Relaxed structures from a DFT study of a free-standing (100) film of 8 cation layers cut from tetragonal (P42/nmc) HfO2; indexed on a 3.6 × 3.6 × 5.2 Å cell, 2×1 cell, bare

They can include metastable forms, forms that only their symmetry keeps from distorting, and reference structures, such as a clean host or a free molecule. Many lattices were held, and may come from another functional. Learned potentials proposed many of the starting structures, and made any amorphous part.

A film (32 Hf and 64 O atoms), relaxed in r2SCAN+rVV10:
96
Lattice="10.3141 0 0 0 7.1306 0 0 0 27" pbc="T T F"
O 0.229 1.781 6.994
O 5.386 1.781 6.994
O 0.229 5.347 6.994
O 5.386 5.347 6.994
O 2.644 1.782 7.057
O 7.801 1.782 7.057
O 2.644 5.347 7.057
O 7.801 5.347 7.057
Hf 1.365 3.564 7.38
Hf 6.522 3.564 7.38
Hf 1.365 7.13 7.38
Hf 6.522 7.13 7.38
Hf 4.003 1.782 8.541
Hf 9.16 1.782 8.54
Hf 4.003 5.347 8.541
Hf 9.16 5.347 8.54
O 5.118 3.564 8.808
O 10.275 3.564 8.808
O 5.118 7.129 8.808
O 10.275 7.129 8.808
O 2.629 0 8.941
O 7.787 0 8.941
O 2.629 3.565 8.941
O 7.787 3.565 8.941
O 3.641 1.782 10.672
O 8.798 1.782 10.672
O 3.641 5.347 10.672
O 8.798 5.347 10.672
O 1.146 1.782 10.802
O 6.303 1.782 10.802
O 1.146 5.348 10.802
O 6.303 5.348 10.802
Hf 2.173 0 11.011
Hf 7.33 0 11.01
Hf 2.173 3.565 11.011
Hf 7.33 3.565 11.01
Hf 4.854 1.782 12.314
Hf 10.011 1.782 12.314
Hf 4.854 5.348 12.314
Hf 10.011 5.347 12.314
O 0.733 0 12.531
O 5.89 0 12.531
O 0.733 3.565 12.531
O 5.89 3.565 12.531
O 3.397 0 12.622
O 8.554 0 12.622
O 3.397 3.565 12.622
O 8.554 3.565 12.622
O 4.336 1.782 14.377
O 9.493 1.782 14.377
O 4.336 5.348 14.377
O 9.493 5.348 14.377
O 1.843 1.783 14.468
O 7 1.783 14.468
O 1.843 5.348 14.468
O 7 5.348 14.468
Hf 2.879 0 14.685
Hf 8.036 0 14.685
Hf 2.879 3.565 14.685
Hf 8.036 3.565 14.685
Hf 0.403 1.783 15.989
Hf 5.56 1.783 15.989
Hf 0.403 5.348 15.989
Hf 5.56 5.348 15.989
O 1.43 0 16.197
O 6.587 0 16.198
O 1.43 3.565 16.197
O 6.587 3.565 16.198
O 4.093 0 16.327
O 9.25 0 16.327
O 4.093 3.566 16.327
O 9.25 3.566 16.327
O 5.105 1.783 18.059
O 10.262 1.783 18.059
O 5.105 5.348 18.059
O 10.262 5.348 18.059
O 2.616 1.783 18.192
O 7.774 1.783 18.192
O 2.616 5.349 18.192
O 7.774 5.349 18.192
Hf 3.731 0 18.459
Hf 8.888 0 18.459
Hf 3.731 3.566 18.459
Hf 8.888 3.566 18.459
Hf 1.213 1.783 19.62
Hf 6.37 1.783 19.62
Hf 1.213 5.348 19.62
Hf 6.37 5.348 19.62
O 5.091 0 19.943
O 10.248 0 19.943
O 5.091 3.565 19.943
O 10.248 3.565 19.943
O 2.349 0.001 20.006
O 7.506 0.001 20.006
O 2.349 3.566 20.006
O 7.506 3.566 20.006
